Relaxed structures: I41/amd Mo2N(101) on R-3m Ba2NF(10-14)

5 cells of Mo2N(101) on 3 of Ba2NF(10-14), with [10-1] along [3-2-1-1]; the film is strained by +4.0% and −3.8% in the plane and +0.3% along its normal. The learned potential PET-MAD placed the film on the substrate, for up to three pairs of terminations. DFT then relaxed up to 6 Å on each side of the interface, with the rest of the substrate held and the rest of the film rigid, and the same atoms of each slab alone.

The strained slab of I41/amd Mo2N(101) alone (80 Mo and 40 N atoms), relaxed in r2SCAN+rVV10:
120
Lattice="3.9768 8.0153 0 -7.9535 8.0153 0 0 0 26.88" pbc="T T F"
N -1.69 5.739 6.544
N -5.666 7.343 6.544
N 2.287 8.946 6.544
N -1.69 10.549 6.544
N -5.666 12.152 6.544
Mo 0.264 4.938 6.74
Mo -3.713 6.54 6.74
Mo -7.69 8.144 6.74
Mo 0.264 9.747 6.74
Mo -3.713 11.35 6.74
Mo -0.873 2.549 7.543
N -2.884 3.389 7.463
N 1.092 6.595 7.463
Mo -0.873 7.359 7.543
N -2.884 8.198 7.463
Mo -4.849 8.962 7.543
N -6.861 9.801 7.463
Mo -0.872 12.168 7.543
N -2.884 13.007 7.463
Mo -4.849 13.771 7.543
Mo -2.038 4.94 8.421
Mo -6.015 6.543 8.421
Mo 1.939 8.146 8.421
Mo -2.038 9.749 8.421
Mo -6.015 11.352 8.421
Mo 0.544 5.544 9.284
Mo -3.433 7.147 9.284
Mo -7.409 8.75 9.284
Mo 0.544 10.353 9.284
Mo -3.433 11.956 9.284
Mo -0.666 3.094 10.201
Mo -4.642 4.697 10.201
Mo -0.666 7.903 10.201
Mo -4.643 9.506 10.201
Mo -4.643 14.315 10.201
N -2.623 3.975 10.285
N 1.354 7.181 10.285
N -2.623 8.784 10.285
N -6.599 10.387 10.285
N -2.623 13.593 10.285
N 0.245 4.689 11.23
Mo -1.68 5.588 11.217
N -3.732 6.292 11.23
Mo -5.657 7.191 11.217
N -7.708 7.895 11.23
Mo 2.296 8.794 11.217
N 0.245 9.498 11.23
Mo -1.68 10.397 11.217
N -3.732 11.101 11.23
Mo -5.657 12 11.217
Mo -2.846 3.134 12.198
Mo 1.131 6.34 12.198
Mo -2.846 7.943 12.198
Mo -6.823 9.546 12.198
Mo -2.846 12.752 12.198
Mo -0.343 3.698 12.986
Mo -4.319 5.302 12.986
Mo -0.343 8.508 12.986
Mo -4.319 10.111 12.986
Mo -4.319 14.92 12.986
N 0.467 5.331 13.977
Mo -1.51 6.156 13.983
N -3.51 6.934 13.977
Mo -5.487 7.759 13.983
N -7.487 8.537 13.977
Mo 2.466 9.362 13.983
N 0.467 10.141 13.977
Mo -1.51 10.965 13.983
N -3.51 11.744 13.977
Mo -5.487 12.568 13.983
N -0.574 2.91 14.964
Mo -2.575 3.682 14.963
Mo 1.401 6.889 14.963
N -0.574 7.72 14.964
Mo -2.575 8.492 14.963
N -4.551 9.323 14.964
Mo -6.552 10.095 14.963
N -0.574 12.529 14.964
Mo -2.575 13.301 14.963
N -4.551 14.132 14.964
Mo 0.294 4.566 15.968
Mo -3.683 6.169 15.968
Mo -7.66 7.772 15.968
Mo 0.294 9.375 15.968
Mo -3.683 10.978 15.968
Mo -1.123 1.916 16.712
Mo -1.123 6.725 16.712
Mo -5.1 8.328 16.712
Mo -1.123 11.534 16.712
Mo -5.1 13.137 16.712
N -0.304 3.546 17.701
Mo -2.299 4.307 17.672
N -4.281 5.149 17.701
Mo 1.678 7.513 17.672
N -0.304 8.355 17.701
Mo -2.299 9.116 17.672
N -4.281 9.958 17.701
Mo -6.275 10.719 17.672
Mo -2.299 13.925 17.672
N -4.281 14.767 17.701
Mo 0.644 5.138 18.723
Mo -3.332 6.741 18.723
Mo -7.309 8.344 18.723
Mo 0.644 9.947 18.723
Mo -3.332 11.55 18.723
N -1.52 5.592 19.154
N -5.497 7.195 19.154
N 2.457 8.798 19.154
N -1.52 10.401 19.154
N -5.497 12.004 19.154
Mo -0.7 2.579 19.384
Mo -0.7 7.388 19.384
Mo -4.677 8.992 19.384
Mo -0.7 12.198 19.384
Mo -4.677 13.801 19.384
Mo -2.3 4.273 20.361
Mo 1.676 7.479 20.361
Mo -2.3 9.082 20.361
Mo -6.277 10.685 20.361
Mo -2.3 13.891 20.361
